Relaxed structures from a DFT study of one He atom in borophosphosilicate glass with three B and two P to 14 Si (modelled as Si28B6P4O75)

They can include metastable forms, forms that only their symmetry keeps from distorting, and reference structures, such as a clean host or a free molecule. Many lattices were held, and may come from another functional. Learned potentials proposed many of the starting structures, and made any amorphous part.

A cell of the film with one added He (6 B, 1 He, 75 O, 4 P and 28 Si atoms), relaxed in r2SCAN+rVV10:
114
Lattice="11.6022 -0.2262 0.2442 -0.2275 11.764 -0.137 0.246 -0.1383 11.7051" pbc="T T T"
O 1.485 8.857 -0.022
Si 5.847 8.526 0.094
O 10.718 0.451 0.336
O 8.349 1.547 0.296
O 4.836 9.76 0.321
O 9.832 3.631 0.626
O 5.224 7.101 0.563
O 2.534 3.337 0.846
O 8.276 10.82 0.751
Si 10.235 5.159 0.938
O 7.204 8.73 0.946
Si 9.272 0.465 1.055
O 0.166 5.481 1.206
O 4.809 0.56 1.294
P 1.925 9.124 1.436
O 2.602 10.541 1.439
Si 4.243 10.762 1.427
B 7.907 9.753 1.51
O 4.394 4.831 1.679
O 6.917 5.55 1.847
Si 5.383 6.111 1.84
P 3.038 4.105 1.97
O 2.775 8.07 1.989
O 9.286 5.791 2.069
O 0.563 9.299 2.194
B 0.915 5.866 2.281
He 1.131 1.063 2.429
B 8.015 6.161 2.391
O 9.465 0.869 2.625
O 2.118 5.245 2.556
O 8.257 9.709 2.823
O 4.968 10.391 2.814
O 3.321 3.244 3.247
O 0.477 6.81 3.164
O 5.074 6.83 3.231
O 7.851 7.155 3.301
Si 0.109 8.349 3.478
O 10.144 8.27 3.919
Si 8.567 8.502 3.852
O 7.459 0.924 4.043
P 9.023 0.796 4.122
Si 4.555 10.26 4.365
O 2.957 10.441 4.42
O 5.284 2.241 4.645
O 9.442 2.2 4.712
Si 3.773 2.793 4.739
Si 4.941 7.22 4.775
O 0.843 8.915 4.772
O 9.324 11.447 4.761
O 4.972 8.826 4.95
Si 6.276 1.082 5.168
O 0.295 1.932 5.2
O 5.297 11.429 5.202
O 2.861 1.583 5.291
O 3.539 6.624 5.308
O 7.91 8.715 5.308
O 1.29 5.066 5.45
Si 1.803 9.99 5.461
O 3.668 4.054 5.748
O 6.207 6.677 5.659
Si 10.54 2.435 5.907
O 1.066 11.354 5.922
Si 1.472 1.193 6.025
O 10.676 4.046 5.996
Si 2.783 5.393 6.01
B 11.597 5.035 6.059
Si 7.423 7.543 6.311
O 11.224 6.288 6.505
O 6.919 1.533 6.575
O 8.73 6.562 6.612
O 2.52 9.208 6.671
O 10.09 1.892 7.347
P 10.077 7.032 7.284
O 10.298 8.466 7.338
O 1.398 1.788 7.524
O 2.632 5.745 7.569
O 6.933 8.145 7.713
Si 6.846 1.28 8.168
Si 3.039 9.369 8.171
O 4.474 8.696 8.387
O 5.687 0.207 8.495
O 3.072 10.952 8.498
O 8.239 0.684 8.708
O 10.04 6.321 8.695
Si 9.725 1.306 8.799
Si 5.799 7.889 8.82
O 3.599 1.79 8.896
Si 2.035 2.214 8.947
O 6.511 2.662 8.945
O 5.495 6.307 8.986
O 1.914 3.788 9.142
Si 2.187 5.365 9.075
O 1.963 8.685 9.147
Si 4.25 0.342 9.204
O 10.714 0.16 9.366
O 0.816 6.078 9.49
B 4.73 5.542 9.821
O 9.762 2.53 9.878
O 3.399 5.828 10.03
Si 10.987 6.509 10.018
O 1.259 1.472 10.152
O 6.396 8.392 10.226
Si 0.955 9.129 10.309
O 0.642 10.683 10.314
O 5.255 4.451 10.42
O 11.194 8.06 10.418
Si 6.27 3.225 10.451
Si 11.737 0.115 10.628
O 4.368 0.185 10.804
O 7.704 3.681 11.056
Si 9.037 2.807 11.307
O 10.253 5.805 11.251
O 5.662 2.099 11.434
B 5.017 0.954 11.736

A cell of the film with one added He (6 B, 1 He, 75 O, 4 P and 28 Si atoms), relaxed in r2SCAN+rVV10:
114
Lattice="11.6022 -0.2262 0.2442 -0.2275 11.764 -0.137 0.246 -0.1383 11.7051" pbc="T T T"
O 1.488 8.86 -0.01
Si 5.836 8.52 0.107
O 10.714 0.441 0.342
O 8.348 1.541 0.299
O 4.823 9.753 0.331
O 9.835 3.625 0.626
O 5.214 7.096 0.579
O 8.267 10.814 0.759
O 2.528 3.321 0.872
Si 10.23 5.152 0.954
O 7.193 8.726 0.959
Si 9.267 0.457 1.06
O 0.161 5.472 1.221
O 4.811 0.558 1.298
P 1.923 9.13 1.45
Si 4.238 10.763 1.435
B 7.899 9.748 1.52
O 2.595 10.551 1.453
O 4.389 4.822 1.691
O 6.911 5.545 1.858
Si 5.376 6.104 1.854
P 3.034 4.098 1.989
O 2.775 8.081 2.009
O 9.279 5.768 2.091
O 0.557 9.3 2.203
B 0.912 5.863 2.293
B 8.01 6.15 2.405
O 9.462 0.861 2.629
O 2.115 5.244 2.567
O 8.253 9.703 2.831
O 4.965 10.395 2.822
O 0.476 6.81 3.172
O 5.07 6.817 3.249
O 3.317 3.248 3.273
O 7.848 7.149 3.311
Si 0.106 8.349 3.487
O 10.141 8.266 3.927
Si 8.564 8.496 3.861
O 7.457 0.931 4.047
P 9.02 0.79 4.126
Si 4.554 10.261 4.374
O 2.956 10.44 4.433
O 5.285 2.246 4.661
O 9.451 2.19 4.713
He 7.615 4.352 4.659
Si 3.774 2.796 4.763
Si 4.939 7.218 4.79
O 0.839 8.917 4.781
O 9.313 11.437 4.766
O 4.973 8.825 4.955
Si 6.277 1.083 5.176
O 0.302 1.924 5.206
O 5.298 11.43 5.208
O 2.869 1.583 5.317
O 3.537 6.627 5.326
O 7.911 8.71 5.319
O 1.29 5.064 5.462
Si 1.802 9.987 5.474
O 6.202 6.68 5.677
O 3.668 4.057 5.773
Si 10.545 2.426 5.91
O 1.069 11.351 5.94
Si 1.475 1.19 6.041
O 10.677 4.038 6
Si 2.78 5.396 6.028
B 11.596 5.029 6.071
Si 7.422 7.543 6.327
O 11.22 6.279 6.524
O 6.925 1.531 6.581
O 8.727 6.558 6.63
O 2.516 9.2 6.682
O 10.09 1.882 7.349
P 10.075 7.026 7.303
O 10.299 8.46 7.353
O 1.39 1.791 7.537
O 2.619 5.752 7.586
O 6.935 8.147 7.728
Si 6.847 1.277 8.174
Si 3.037 9.365 8.181
O 4.475 8.696 8.396
O 5.684 0.208 8.496
O 3.071 10.949 8.502
O 8.239 0.679 8.715
O 10.039 6.319 8.715
Si 9.726 1.299 8.803
Si 5.797 7.887 8.831
O 3.594 1.787 8.903
O 6.512 2.66 8.95
Si 2.031 2.214 8.959
O 5.491 6.304 8.989
Si 2.183 5.366 9.093
Si 4.248 0.34 9.208
O 1.914 3.788 9.155
O 1.965 8.68 9.16
O 10.715 0.155 9.371
O 0.812 6.073 9.518
B 4.729 5.54 9.828
O 9.762 2.524 9.88
O 3.399 5.826 10.043
Si 10.983 6.51 10.04
O 1.255 1.473 10.164
O 6.388 8.383 10.24
Si 0.958 9.128 10.32
O 0.647 10.683 10.32
O 5.257 4.45 10.426
O 11.195 8.061 10.433
Si 6.271 3.223 10.456
Si 11.736 0.111 10.635
O 4.37 0.181 10.808
O 7.706 3.678 11.061
Si 9.038 2.801 11.309
O 10.245 5.814 11.275
O 5.662 2.097 11.438
B 5.018 0.951 11.739

A cell of the film with one added He (6 B, 1 He, 75 O, 4 P and 28 Si atoms), relaxed in r2SCAN+rVV10:
114
Lattice="11.6022 -0.2262 0.2442 -0.2275 11.764 -0.137 0.246 -0.1383 11.7051" pbc="T T T"
O 1.48 8.849 -0.019
Si 5.833 8.529 0.096
O 10.724 0.45 0.337
O 8.351 1.538 0.296
O 4.82 9.762 0.323
O 9.827 3.628 0.632
O 5.209 7.104 0.565
O 8.285 10.809 0.746
O 2.528 3.327 0.852
Si 10.231 5.157 0.938
O 7.189 8.732 0.95
Si 9.276 0.457 1.054
O 0.161 5.478 1.21
O 4.791 0.564 1.291
P 1.916 9.122 1.439
O 2.586 10.543 1.439
Si 4.227 10.767 1.427
B 7.904 9.749 1.509
O 4.388 4.827 1.677
O 6.911 5.554 1.836
Si 5.375 6.109 1.838
P 3.034 4.099 1.973
O 2.77 8.075 1.999
O 9.28 5.794 2.064
O 0.551 9.292 2.193
B 0.911 5.862 2.285
B 8.008 6.162 2.385
O 9.465 0.857 2.625
O 2.113 5.24 2.558
O 8.256 9.703 2.821
O 4.955 10.401 2.813
O 0.475 6.805 3.17
O 5.071 6.818 3.236
O 3.319 3.242 3.251
O 7.841 7.151 3.301
Si 0.102 8.344 3.48
O 10.137 8.259 3.923
Si 8.561 8.497 3.852
O 7.458 0.918 4.042
P 9.022 0.783 4.121
Si 4.548 10.262 4.366
O 2.95 10.443 4.425
O 5.285 2.236 4.643
O 9.446 2.184 4.711
Si 3.776 2.792 4.743
He 7.64 4.371 4.696
Si 4.936 7.219 4.777
O 0.834 8.919 4.771
O 9.318 11.432 4.761
O 4.967 8.825 4.943
Si 6.276 1.078 5.167
O 0.298 1.924 5.197
O 5.295 11.426 5.204
O 2.866 1.584 5.302
O 3.533 6.625 5.309
O 7.904 8.713 5.308
O 1.292 5.057 5.456
Si 1.797 9.988 5.466
O 3.676 4.055 5.749
O 6.197 6.682 5.669
Si 10.543 2.429 5.903
O 1.067 11.354 5.934
Si 1.475 1.192 6.03
O 10.674 4.041 5.979
Si 2.785 5.39 6.012
B 11.596 5.029 6.055
Si 7.42 7.543 6.315
O 11.221 6.281 6.501
O 6.919 1.531 6.573
O 8.726 6.559 6.611
O 2.51 9.198 6.672
O 10.096 1.895 7.348
P 10.076 7.026 7.282
O 10.299 8.46 7.334
O 1.395 1.797 7.525
O 2.638 5.739 7.572
O 6.94 8.145 7.72
Si 6.849 1.279 8.167
Si 3.039 9.364 8.168
O 4.475 8.69 8.376
O 5.693 0.206 8.498
O 3.077 10.948 8.486
O 8.244 0.686 8.705
O 10.041 6.315 8.692
Si 9.73 1.307 8.799
Si 5.8 7.889 8.821
O 3.602 1.787 8.885
Si 2.038 2.214 8.948
O 6.513 2.662 8.941
O 5.5 6.306 8.988
Si 2.191 5.363 9.079
Si 4.251 0.339 9.197
O 1.92 3.786 9.154
O 1.97 8.683 9.153
O 10.718 0.161 9.366
O 0.818 6.075 9.487
B 4.732 5.541 9.822
O 9.765 2.529 9.881
O 3.402 5.831 10.032
Si 10.988 6.504 10.015
O 1.268 1.465 10.151
O 6.385 8.396 10.229
Si 0.956 9.124 10.309
O 0.642 10.678 10.314
Si 6.269 3.221 10.449
O 5.255 4.449 10.42
O 11.195 8.055 10.412
Si 11.742 0.112 10.627
O 4.358 0.182 10.799
O 7.703 3.673 11.058
O 10.256 5.799 11.247
Si 9.037 2.801 11.309
O 5.657 2.094 11.427
B 5.006 0.953 11.73

A cell of the film with one added He (6 B, 1 He, 75 O, 4 P and 28 Si atoms), relaxed in r2SCAN+rVV10:
114
Lattice="11.6022 -0.2262 0.2442 -0.2275 11.764 -0.137 0.246 -0.1383 11.7051" pbc="T T T"
O 1.49 8.865 -0.021
Si 5.83 8.527 0.095
O 10.723 0.448 0.332
O 8.354 1.545 0.287
O 4.818 9.759 0.325
O 9.831 3.633 0.626
O 5.214 7.101 0.568
O 8.278 10.819 0.747
O 2.527 3.325 0.86
Si 10.231 5.162 0.938
O 7.192 8.736 0.939
Si 9.276 0.463 1.049
O 0.162 5.484 1.206
O 4.803 0.562 1.293
P 1.919 9.131 1.44
Si 4.233 10.767 1.431
B 7.9 9.755 1.505
O 2.591 10.552 1.451
O 4.387 4.828 1.678
O 6.911 5.547 1.845
Si 5.376 6.108 1.842
P 3.033 4.102 1.977
O 2.77 8.08 1.999
O 9.28 5.792 2.067
O 0.55 9.299 2.188
B 0.911 5.868 2.283
B 8.008 6.16 2.388
O 9.464 0.869 2.62
O 2.113 5.245 2.557
O 8.247 9.708 2.819
O 4.962 10.396 2.816
O 0.473 6.811 3.167
O 5.07 6.822 3.236
O 3.32 3.252 3.26
O 7.841 7.155 3.298
Si 0.1 8.35 3.475
Si 8.559 8.502 3.848
O 10.135 8.267 3.914
O 7.458 0.924 4.04
P 9.022 0.795 4.116
Si 4.552 10.261 4.368
O 2.954 10.442 4.426
O 5.287 2.243 4.651
O 9.443 2.198 4.706
Si 3.776 2.795 4.749
Si 4.942 7.218 4.778
O 0.831 8.924 4.767
O 9.323 11.445 4.755
O 4.971 8.825 4.948
Si 6.278 1.081 5.169
O 0.298 1.931 5.196
O 5.297 11.428 5.203
O 2.865 1.583 5.297
O 3.54 6.624 5.313
O 7.905 8.715 5.307
O 1.295 5.062 5.45
Si 1.795 9.991 5.463
O 6.207 6.678 5.663
O 3.672 4.053 5.762
Si 10.542 2.436 5.899
O 1.065 11.357 5.928
Si 1.473 1.195 6.027
O 10.677 4.048 5.981
Si 2.785 5.393 6.015
B 11.601 5.034 6.054
Si 7.426 7.543 6.313
O 11.229 6.287 6.503
O 6.924 1.527 6.576
O 8.735 6.564 6.609
O 2.503 9.2 6.67
O 10.091 1.9 7.341
P 10.084 7.033 7.281
O 10.306 8.467 7.331
O 1.396 1.796 7.524
O 2.627 5.75 7.573
O 6.942 8.142 7.719
Si 6.853 1.275 8.169
Si 3.038 9.359 8.165
O 4.473 8.679 8.362
O 5.699 0.2 8.501
O 3.084 10.941 8.491
O 8.25 0.686 8.708
O 10.046 6.325 8.693
Si 9.733 1.314 8.795
Si 5.796 7.881 8.814
O 3.605 1.78 8.883
Si 2.043 2.213 8.946
O 6.514 2.658 8.943
O 5.501 6.297 8.978
O 1.931 3.787 9.147
Si 2.191 5.366 9.08
Si 4.256 0.335 9.2
O 1.971 8.679 9.151
O 10.727 0.174 9.359
O 0.817 6.07 9.499
He 8.818 9.667 9.687
B 4.733 5.538 9.818
O 9.765 2.538 9.874
O 3.405 5.833 10.03
Si 10.99 6.508 10.019
O 1.273 1.471 10.154
O 6.368 8.39 10.226
Si 0.96 9.129 10.308
O 0.644 10.683 10.303
Si 6.271 3.221 10.448
O 5.253 4.446 10.418
O 11.201 8.058 10.419
Si 11.745 0.117 10.624
O 4.364 0.183 10.802
O 7.704 3.68 11.055
O 10.249 5.808 11.25
Si 9.039 2.809 11.303
O 5.663 2.095 11.43
B 5.014 0.953 11.733

A cell of the film with one added He (6 B, 1 He, 75 O, 4 P and 28 Si atoms), relaxed in r2SCAN+rVV10:
114
Lattice="11.6022 -0.2262 0.2442 -0.2275 11.764 -0.137 0.246 -0.1383 11.7051" pbc="T T T"
O 1.476 8.831 -0.032
Si 5.826 8.512 0.083
O 10.713 0.438 0.33
O 8.338 1.525 0.278
O 4.812 9.744 0.31
O 9.816 3.614 0.615
O 5.205 7.088 0.557
O 8.274 10.802 0.741
O 2.513 3.296 0.859
Si 10.214 5.142 0.931
O 7.185 8.72 0.93
Si 9.264 0.45 1.043
O 0.145 5.464 1.199
O 4.785 0.545 1.284
P 1.907 9.106 1.428
O 2.579 10.526 1.429
Si 4.22 10.747 1.417
B 7.891 9.739 1.499
O 4.368 4.815 1.658
O 6.894 5.528 1.837
Si 5.36 6.091 1.83
P 3.02 4.083 1.969
O 2.758 8.059 1.993
O 9.263 5.767 2.063
O 0.539 9.278 2.177
B 0.895 5.848 2.274
B 7.991 6.141 2.38
O 2.097 5.224 2.547
O 9.447 0.865 2.612
He 0.976 0.699 2.66
O 8.232 9.693 2.814
O 4.947 10.375 2.802
O 0.46 6.793 3.157
O 5.052 6.801 3.226
O 3.317 3.242 3.255
O 7.825 7.139 3.285
Si 0.087 8.332 3.464
Si 8.545 8.484 3.838
O 10.122 8.248 3.901
O 7.445 0.907 4.034
P 9.01 0.782 4.109
Si 4.537 10.241 4.355
O 2.939 10.423 4.413
O 5.275 2.228 4.65
O 9.427 2.185 4.704
Si 3.764 2.779 4.745
O 9.317 11.431 4.741
Si 4.926 7.199 4.768
O 0.817 8.907 4.757
O 4.956 8.806 4.937
Si 6.264 1.062 5.162
O 0.283 1.919 5.191
O 5.281 11.41 5.19
O 2.849 1.567 5.286
O 3.526 6.604 5.306
O 7.894 8.696 5.298
O 1.278 5.045 5.443
Si 1.781 9.974 5.451
O 6.193 6.659 5.65
O 3.655 4.035 5.761
Si 10.526 2.418 5.898
O 1.049 11.34 5.914
Si 1.458 1.179 6.017
O 10.661 4.03 5.99
Si 2.768 5.376 6.01
B 11.584 5.017 6.051
Si 7.41 7.524 6.303
O 11.213 6.272 6.494
O 6.912 1.502 6.569
O 8.719 6.545 6.603
O 2.492 9.186 6.66
O 10.077 1.871 7.337
P 10.067 7.014 7.276
O 10.287 8.449 7.33
O 1.382 1.775 7.516
O 2.607 5.736 7.566
O 6.922 8.126 7.705
Si 6.838 1.252 8.163
Si 3.022 9.346 8.157
O 4.458 8.671 8.364
O 5.68 0.18 8.492
O 3.062 10.928 8.483
O 8.233 0.661 8.704
O 10.033 6.302 8.686
Si 9.717 1.287 8.791
Si 5.782 7.87 8.807
O 3.591 1.767 8.874
Si 2.028 2.195 8.936
O 6.5 2.636 8.934
O 5.483 6.287 8.974
O 1.911 3.769 9.136
Si 2.173 5.348 9.073
O 1.951 8.664 9.139
Si 4.238 0.32 9.191
O 10.709 0.145 9.359
O 0.801 6.052 9.499
B 4.717 5.522 9.81
O 9.751 2.515 9.865
O 3.388 5.812 10.023
Si 10.972 6.491 10.014
O 1.258 1.451 10.143
O 6.37 8.376 10.214
Si 0.944 9.108 10.302
O 0.633 10.663 10.312
Si 6.256 3.203 10.439
O 5.24 4.429 10.405
O 11.182 8.042 10.409
Si 11.732 0.097 10.622
O 4.346 0.169 10.793
O 7.689 3.661 11.044
O 10.231 5.793 11.246
Si 9.023 2.789 11.293
O 5.646 2.08 11.423
B 4.995 0.938 11.725

A cell of the film with one added He (6 B, 1 He, 75 O, 4 P and 28 Si atoms), relaxed in r2SCAN+rVV10:
114
Lattice="11.6022 -0.2262 0.2442 -0.2275 11.764 -0.137 0.246 -0.1383 11.7051" pbc="T T T"
O 1.375 8.874 0.035
Si 5.837 8.544 0.105
O 10.728 0.433 0.339
O 8.379 1.571 0.302
O 4.815 9.772 0.319
O 9.865 3.666 0.601
O 5.217 7.114 0.566
O 8.261 10.84 0.766
O 2.53 3.364 0.858
Si 10.249 5.196 0.928
O 7.178 8.758 0.978
Si 9.283 0.473 1.06
He 10.015 8.398 1.072
O 0.176 5.527 1.206
O 4.809 0.573 1.297
O 2.586 10.566 1.428
Si 4.228 10.777 1.427
P 1.899 9.153 1.463
B 7.889 9.779 1.533
O 4.393 4.849 1.704
Si 5.382 6.131 1.848
O 6.916 5.571 1.852
P 3.032 4.128 1.985
O 2.765 8.095 1.982
O 9.286 5.802 2.059
B 0.917 5.901 2.291
O 0.578 9.354 2.278
B 8.019 6.178 2.39
O 9.481 0.871 2.631
O 2.114 5.269 2.571
O 8.249 9.732 2.842
O 4.942 10.401 2.818
O 0.474 6.837 3.179
O 5.082 6.864 3.233
O 3.305 3.261 3.261
O 7.863 7.171 3.304
Si 0.108 8.37 3.526
Si 8.565 8.521 3.866
O 7.465 0.938 4.04
O 10.142 8.295 3.951
P 9.029 0.804 4.125
Si 4.55 10.273 4.375
O 2.951 10.436 4.451
O 5.288 2.255 4.633
O 9.453 2.209 4.709
Si 3.778 2.805 4.746
Si 4.946 7.238 4.781
O 0.837 8.908 4.834
O 9.322 11.458 4.775
O 4.979 8.843 4.964
Si 6.28 1.099 5.163
O 0.307 1.928 5.196
O 5.298 11.447 5.198
O 2.874 1.592 5.306
O 3.544 6.636 5.304
O 7.9 8.726 5.32
O 1.309 5.066 5.462
Si 1.804 9.989 5.503
O 6.205 6.687 5.668
O 3.688 4.065 5.758
Si 10.554 2.438 5.901
Si 1.482 1.2 6.035
O 10.693 4.048 5.987
Si 2.801 5.404 6.017
O 1.075 11.362 5.953
B 11.612 5.037 6.056
Si 7.431 7.542 6.316
O 11.234 6.292 6.491
O 6.919 1.559 6.57
O 8.738 6.552 6.587
O 2.514 9.205 6.715
O 10.102 1.9 7.342
P 10.08 7.026 7.267
O 10.29 8.462 7.324
O 1.4 1.809 7.528
O 2.66 5.762 7.577
O 6.973 8.127 7.735
Si 6.852 1.308 8.164
Si 3.076 9.384 8.198
O 4.524 8.729 8.374
O 5.694 0.238 8.492
O 3.091 10.972 8.495
O 8.244 0.708 8.702
O 10.045 6.309 8.676
Si 9.733 1.32 8.795
Si 5.826 7.9 8.834
O 3.599 1.812 8.904
O 6.519 2.688 8.948
Si 2.034 2.234 8.952
O 5.5 6.324 9.007
O 1.913 3.808 9.142
Si 2.2 5.381 9.078
Si 4.259 0.368 9.205
O 2.054 8.694 9.226
O 10.714 0.172 9.368
O 0.828 6.099 9.479
B 4.738 5.555 9.842
O 9.774 2.546 9.869
O 3.406 5.832 10.046
Si 10.997 6.531 9.99
O 1.253 1.497 10.156
O 6.411 8.408 10.242
O 11.207 8.094 10.324
Si 0.965 9.147 10.308
O 0.669 10.705 10.282
O 5.269 4.468 10.442
Si 6.286 3.241 10.459
Si 11.744 0.126 10.624
O 4.381 0.205 10.804
O 7.723 3.696 11.059
O 10.274 5.862 11.249
Si 9.06 2.828 11.302
O 5.684 2.111 11.441
B 5.03 0.969 11.739

A cell of the film with one added He (6 B, 1 He, 75 O, 4 P and 28 Si atoms), relaxed in r2SCAN+rVV10:
114
Lattice="11.586 -0.1033 0.2494 -0.1051 11.793 0.2544 0.2481 0.2535 11.7058" pbc="T T T"
O 8.383 1.159 0.441
Si 7.289 2.366 0.419
O -0.023 9.661 0.44
Si 1.849 6.979 0.732
O 2.15 8.602 0.806
O 0.27 6.725 0.897
O 1.886 11.081 0.871
O 5.893 1.763 1.012
O 9.562 7.981 1.052
Si 5.42 10.312 1.2
O 7.776 3.6 1.32
B 5.947 7.662 1.35
O 7.015 10.634 1.253
O 5.184 8.774 1.621
O 0.083 0.92 1.661
O 9.574 5.43 1.801
Si 10.388 6.793 1.79
Si 1.444 0.098 1.931
O 2.711 6.26 1.901
O 2.583 1.162 2.28
Si 8.943 4.052 2.341
O 4.763 11.33 2.278
Si 5.526 0.989 2.387
O 10.021 2.849 2.385
O 6.153 6.789 2.377
O 9.356 0.255 2.935
Si 10.517 1.4 2.882
O 6.84 0.854 3.286
B 3.183 1.748 3.342
O 4.538 1.868 3.319
O 10.651 7.323 3.334
O 1.086 10.829 3.369
Si 2.724 6.253 3.525
O 8.273 4.3 3.786
O 1.403 7.147 3.948
Si 5.699 7.064 3.927
Si 8.123 0.217 3.984
O 4.087 6.909 4.071
O 2.55 4.806 4.175
O 11.003 1.571 4.442
O 2.493 2.24 4.402
P 11.483 6.577 4.434
O 6.068 8.548 4.405
O 11.28 5.135 4.46
B 1.484 10.549 4.64
O 6.521 6.027 4.833
O 7.732 10.512 4.753
Si 7.548 4.819 5.121
O 2.735 10.901 5.058
O 8.53 1.169 5.236
Si 2.813 3.606 5.215
Si 6.514 9.697 5.428
O 0.578 9.926 5.448
Si 10.002 1.621 5.719
O 4.349 3.748 5.694
O 11.108 7.354 5.719
O 5.285 10.731 5.666
O 6.719 3.599 5.769
B 5.498 3.162 6.164
O 8.674 5.287 6.208
Si 0.302 8.609 6.321
Si 3.792 10.758 6.285
O 9.987 3.036 6.455
O 1.815 3.587 6.492
O 10.492 0.51 6.817
O 1.688 7.999 6.845
O 6.992 9.027 6.82
O 3.706 0.21 7.025
O 5.466 2.124 7.042
O 3.597 9.39 7.105
Si 9.444 4.317 7.262
B 2.781 8.415 7.56
O 10.871 8.818 7.75
O 0.883 1.377 7.767
Si 4.359 1.372 7.942
Si 1.709 2.784 7.893
O 10.765 5.016 7.951
P 11.009 0.765 8.279
O 3.168 2.364 8.415
O 8.392 3.929 8.411
Si 7.251 9.337 8.38
O 8.702 10.038 8.571
O 3.103 7.776 8.707
O 0.876 3.7 8.936
O 5.833 4.455 8.916
O 1.053 6.129 8.898
Si 10.242 9.713 8.906
O 6.063 10.302 8.899
O 3.566 5.224 9.035
O 11.098 11.099 9.048
O 10.19 1.617 9.128
O 7.263 7.983 9.247
O 5.091 0.808 9.255
P 11.567 4.886 9.302
B 4.898 5.356 9.338
Si 2.561 6.45 9.437
Si 7.345 4.274 9.563
O 5.256 6.459 10.083
Si 5.868 11.392 10.079
O 7.709 5.665 10.329
O 10.412 8.899 10.29
O 2.016 10.134 10.327
Si 6.77 6.976 10.399
O 10.77 4.937 10.514
O 7.364 11.828 10.532
O 7.247 3.08 10.622
O 2.549 6.64 11.028
O 5.128 10.79 11.395
He 2.244 3.37 11.653
O 6.747 7.721 11.824
Si 10.345 9.431 11.809
P 1.731 10.071 11.751
O 9.53 10.807 11.799
Si 8.208 11.702 11.91

A cell of the film with one added He (6 B, 1 He, 75 O, 4 P and 28 Si atoms), relaxed in r2SCAN+rVV10:
114
Lattice="11.586 -0.1033 0.2494 -0.1051 11.793 0.2544 0.2481 0.2535 11.7058" pbc="T T T"
O 8.391 1.155 0.442
Si 7.295 2.36 0.422
O -0.028 9.658 0.438
Si 1.849 6.982 0.736
O 2.146 8.606 0.811
O 0.271 6.722 0.899
O 1.877 11.086 0.86
O 5.902 1.748 1.014
O 9.561 7.974 1.049
Si 5.417 10.311 1.21
O 7.776 3.594 1.326
O 7.011 10.636 1.262
B 5.948 7.662 1.359
O 5.183 8.773 1.63
O 0.074 0.918 1.665
O 9.575 5.427 1.805
Si 10.388 6.79 1.791
Si 1.442 0.105 1.922
O 2.711 6.266 1.907
O 2.578 1.175 2.258
Si 8.94 4.052 2.349
O 4.758 11.328 2.289
Si 5.524 0.987 2.392
O 10.019 2.85 2.4
O 6.155 6.79 2.387
O 9.347 0.258 2.943
Si 10.512 1.399 2.89
O 6.829 0.851 3.305
B 3.176 1.762 3.323
O 4.531 1.878 3.307
O 10.649 7.324 3.334
O 1.098 10.835 3.364
Si 2.724 6.263 3.531
O 8.266 4.305 3.79
Si 5.699 7.069 3.935
Si 8.118 0.22 3.997
O 1.402 7.158 3.952
O 4.086 6.922 4.076
O 2.552 4.82 4.189
O 2.481 2.254 4.38
P 11.482 6.585 4.438
O 6.073 8.552 4.411
O 11.001 1.565 4.451
O 11.282 5.143 4.472
B 1.491 10.559 4.637
O 6.516 6.03 4.843
O 7.737 10.515 4.771
Si 7.544 4.822 5.128
O 2.74 10.914 5.057
O 8.527 1.175 5.245
Si 2.81 3.606 5.213
Si 6.515 9.699 5.439
O 0.583 9.938 5.443
Si 10 1.623 5.728
O 4.345 3.731 5.694
O 11.104 7.37 5.718
O 5.287 10.734 5.675
O 6.716 3.602 5.776
B 5.498 3.159 6.172
O 8.673 5.289 6.213
Si 0.296 8.625 6.32
Si 3.792 10.766 6.289
O 9.989 3.04 6.46
O 1.812 3.578 6.49
O 10.486 0.513 6.829
O 6.986 9.026 6.831
O 1.674 8.012 6.858
O 3.706 0.22 7.027
O 5.472 2.129 7.06
O 3.587 9.4 7.108
Si 9.444 4.321 7.266
B 2.773 8.424 7.566
O 10.856 8.844 7.738
O 0.88 1.378 7.777
Si 1.707 2.785 7.896
Si 4.358 1.376 7.951
O 10.766 5.021 7.955
P 11.003 0.773 8.29
O 3.166 2.368 8.421
O 8.392 3.934 8.415
Si 7.243 9.338 8.392
O 8.69 10.046 8.585
O 3.105 7.78 8.707
O 0.878 3.706 8.938
O 5.833 4.455 8.925
O 1.054 6.134 8.902
Si 10.233 9.722 8.909
O 6.052 10.299 8.911
O 3.567 5.229 9.037
O 10.189 1.633 9.135
O 11.086 11.108 9.066
O 5.082 0.807 9.266
P 11.568 4.891 9.306
B 4.898 5.357 9.346
O 7.26 7.982 9.256
Si 2.562 6.456 9.44
Si 7.346 4.275 9.57
O 5.255 6.457 10.097
Si 5.86 11.391 10.09
O 7.71 5.664 10.339
O 10.409 8.896 10.286
O 2.012 10.125 10.325
Si 6.769 6.975 10.41
O 10.771 4.942 10.517
O 7.355 11.828 10.54
O 7.25 3.079 10.626
O 2.551 6.646 11.031
He 3.798 3.445 11.416
O 5.121 10.79 11.406
P 1.726 10.07 11.749
O 6.749 7.722 11.833
Si 10.341 9.425 11.806
O 9.521 10.797 11.798
Si 8.205 11.699 11.915
